Relaxed structures: Rb3K2CuP2

In Rb3K2CuP2, a fraction x of the P atoms was replaced by As. Every composition used one cell of 8 atoms with 2 of these sites, and the atoms and the lattice relaxed.

Rb3K2CuP2 (R-3m), relaxed in PBEsol (our DFT code):
{"group": "R-3m", "cell": {"a": 5.684, "c": 25.725}, "sites": [["Cu", "3b", 0, 0, 0.5], ["K", "6c", 0, 0, 0.2842], ["P", "6c", 0, 0, 0.4138], ["Rb", "3a", 0, 0, 0], ["Rb", "6c", 0, 0, 0.1375]]}

Rb3K2CuP2 (R-3m), relaxed in r2SCAN (our DFT code):
{"group": "R-3m", "cell": {"a": 5.743, "c": 25.898}, "sites": [["Cu", "3b", 0, 0, 0.5], ["K", "6c", 0, 0, 0.2847], ["P", "6c", 0, 0, 0.4141], ["Rb", "3a", 0, 0, 0], ["Rb", "6c", 0, 0, 0.1384]]}

Rb3K2CuP2 (R-3m), relaxed in WC (GPAW):
{"group": "R-3m", "cell": {"a": 5.69, "c": 25.799}, "sites": [["Cu", "3b", 0, 0, 0.5], ["K", "6c", 0, 0, 0.2842], ["P", "6c", 0, 0, 0.4136], ["Rb", "3a", 0, 0, 0], ["Rb", "6c", 0, 0, 0.1372]]}

Rb3K2CuP2 (R-3m), relaxed in GAM (VASP):
{"group": "R-3m", "cell": {"a": 5.843, "c": 26.532}, "sites": [["Cu", "3b", 0, 0, 0.5], ["K", "6c", 0, 0, 0.2847], ["P", "6c", 0, 0, 0.4147], ["Rb", "3a", 0, 0, 0], ["Rb", "6c", 0, 0, 0.1358]]}

Rb3K2CuP2 (R-3m), relaxed in r2SCAN+D4+SOC (our DFT code):
{"group": "R-3m", "cell": {"a": 5.719, "c": 25.813}, "sites": [["Cu", "3b", 0, 0, 0.5], ["K", "6c", 0, 0, 0.2846], ["P", "6c", 0, 0, 0.4139], ["Rb", "3a", 0, 0, 0], ["Rb", "6c", 0, 0, 0.1385]]}

Rb3K2CuP2 (R-3m), relaxed in HISS (our DFT code):
{"group": "R-3m", "cell": {"a": 5.736, "c": 26.076}, "sites": [["Cu", "3b", 0, 0, 0.5], ["K", "6c", 0, 0, 0.2848], ["P", "6c", 0, 0, 0.414], ["Rb", "3a", 0, 0, 0], ["Rb", "6c", 0, 0, 0.1369]]}

Rb3K2CuP2 (R-3m), relaxed in optB88-vdW (CP2K):
{"group": "R-3m", "cell": {"a": 5.72, "c": 26.078}, "sites": [["Cu", "3b", 0, 0, 0.5], ["K", "6c", 0, 0, 0.284], ["P", "6c", 0, 0, 0.4126], ["Rb", "3a", 0, 0, 0], ["Rb", "6c", 0, 0, 0.1372]]}

Rb3K2CuAsP (R3m), relaxed in PBEsol (our DFT code):
{"group": "R3m", "cell": {"a": 5.733, "c": 26.099}, "sites": [["As", "3a", 0, 0, 0.414], ["Cu", "3a", 0, 0, 0.5034], ["K", "3a", 0, 0, 0.2825], ["K", "3a", 0, 0, 0.7144], ["P", "3a", 0, 0, 0.5876], ["Rb", "3a", 0, 0, 0.1371], ["Rb", "3a", 0, 0, 0.862], ["Rb", "3a", 0, 0, 0.999]]}

Rb3K2CuAsP (R3m), relaxed in r2SCAN (our DFT code):
{"group": "R3m", "cell": {"a": 5.789, "c": 26.266}, "sites": [["As", "3a", 0, 0, 0.4142], ["Cu", "3a", 0, 0, 0.5034], ["K", "3a", 0, 0, 0.2832], ["K", "3a", 0, 0, 0.714], ["P", "3a", 0, 0, 0.5873], ["Rb", "3a", 0, 0, 0.1379], ["Rb", "3a", 0, 0, 0.861], ["Rb", "3a", 0, 0, 0.999]]}

Rb3K2CuAsP (R3m), relaxed in WC (GPAW):
{"group": "R3m", "cell": {"a": 5.74, "c": 26.177}, "sites": [["As", "3a", 0, 0, 0.4138], ["Cu", "3a", 0, 0, 0.5034], ["K", "3a", 0, 0, 0.2824], ["K", "3a", 0, 0, 0.7144], ["P", "3a", 0, 0, 0.5878], ["Rb", "3a", 0, 0, 0.1369], ["Rb", "3a", 0, 0, 0.8622], ["Rb", "3a", 0, 0, 0.9991]]}

Rb3K2CuAsP (R3m), relaxed in GAM (VASP):
{"group": "R3m", "cell": {"a": 5.927, "c": 27.154}, "sites": [["As", "3a", 0, 0, 0.4152], ["Cu", "3a", 0, 0, 0.505], ["K", "3a", 0, 0, 0.2817], ["K", "3a", 0, 0, 0.7132], ["P", "3a", 0, 0, 0.5873], ["Rb", "3a", 0, 0, 0.135], ["Rb", "3a", 0, 0, 0.8638], ["Rb", "3a", 0, 0, 0.9988]]}

Rb3K2CuAsP (R3m), relaxed in r2SCAN+D4+SOC (our DFT code):
{"group": "R3m", "cell": {"a": 5.765, "c": 26.184}, "sites": [["As", "3a", 0, 0, 0.586], ["Cu", "3a", 0, 0, 0.4967], ["K", "3a", 0, 0, 0.2859], ["K", "3a", 0, 0, 0.7169], ["P", "3a", 0, 0, 0.4125], ["Rb", "3a", 0, 0, 0.001], ["Rb", "3a", 0, 0, 0.139], ["Rb", "3a", 0, 0, 0.862]]}

Rb3K2CuAsP (R3m), relaxed in HISS (our DFT code):
{"group": "R3m", "cell": {"a": 5.79, "c": 26.461}, "sites": [["As", "3a", 0, 0, 0.5857], ["Cu", "3a", 0, 0, 0.4968], ["K", "3a", 0, 0, 0.2862], ["K", "3a", 0, 0, 0.7168], ["P", "3a", 0, 0, 0.4127], ["Rb", "3a", 0, 0, 0.0009], ["Rb", "3a", 0, 0, 0.1373], ["Rb", "3a", 0, 0, 0.8635]]}

Rb3K2CuAsP (R3m), relaxed in optB88-vdW (CP2K):
{"group": "R3m", "cell": {"a": 5.767, "c": 26.474}, "sites": [["As", "3a", 0, 0, 0.5878], ["Cu", "3a", 0, 0, 0.4966], ["K", "3a", 0, 0, 0.2853], ["K", "3a", 0, 0, 0.7177], ["P", "3a", 0, 0, 0.4113], ["Rb", "3a", 0, 0, 0.0005], ["Rb", "3a", 0, 0, 0.1375], ["Rb", "3a", 0, 0, 0.8633]]}

Rb3K2CuAs2 (R-3m), relaxed in PBEsol (our DFT code):
{"group": "R-3m", "cell": {"a": 5.781, "c": 26.467}, "sites": [["As", "6c", 0, 0, 0.4126], ["Cu", "3b", 0, 0, 0.5], ["K", "6c", 0, 0, 0.2839], ["Rb", "3a", 0, 0, 0], ["Rb", "6c", 0, 0, 0.1375]]}

Rb3K2CuAs2 (R-3m), relaxed in r2SCAN (our DFT code):
{"group": "R-3m", "cell": {"a": 5.835, "c": 26.631}, "sites": [["As", "6c", 0, 0, 0.4129], ["Cu", "3b", 0, 0, 0.5], ["K", "6c", 0, 0, 0.2844], ["Rb", "3a", 0, 0, 0], ["Rb", "6c", 0, 0, 0.1384]]}

Rb3K2CuAs2 (R-3m), relaxed in WC (GPAW):
{"group": "R-3m", "cell": {"a": 5.789, "c": 26.549}, "sites": [["As", "6c", 0, 0, 0.4125], ["Cu", "3b", 0, 0, 0.5], ["K", "6c", 0, 0, 0.2838], ["Rb", "3a", 0, 0, 0], ["Rb", "6c", 0, 0, 0.1372]]}

Rb3K2CuAs2 (R-3m), relaxed in GAM (VASP):
{"group": "R-3m", "cell": {"a": 6.012, "c": 27.728}, "sites": [["As", "6c", 0, 0, 0.4134], ["Cu", "3b", 0, 0, 0.5], ["K", "6c", 0, 0, 0.2839], ["Rb", "3a", 0, 0, 0], ["Rb", "6c", 0, 0, 0.1354]]}

Rb3K2CuAs2 (R-3m), relaxed in r2SCAN+D4+SOC (our DFT code):
{"group": "R-3m", "cell": {"a": 5.81, "c": 26.545}, "sites": [["As", "6c", 0, 0, 0.4127], ["Cu", "3b", 0, 0, 0.5], ["K", "6c", 0, 0, 0.2843], ["Rb", "3a", 0, 0, 0], ["Rb", "6c", 0, 0, 0.1384]]}

Rb3K2CuAs2 (R-3m), relaxed in HISS (our DFT code):
{"group": "R-3m", "cell": {"a": 5.842, "c": 26.846}, "sites": [["As", "6c", 0, 0, 0.413], ["Cu", "3b", 0, 0, 0.5], ["K", "6c", 0, 0, 0.2845], ["Rb", "3a", 0, 0, 0], ["Rb", "6c", 0, 0, 0.1367]]}

Rb3K2CuAs2 (R-3m), relaxed in optB88-vdW (CP2K):
{"group": "R-3m", "cell": {"a": 5.812, "c": 26.864}, "sites": [["As", "6c", 0, 0, 0.411], ["Cu", "3b", 0, 0, 0.5], ["K", "6c", 0, 0, 0.2837], ["Rb", "3a", 0, 0, 0], ["Rb", "6c", 0, 0, 0.1368]]}
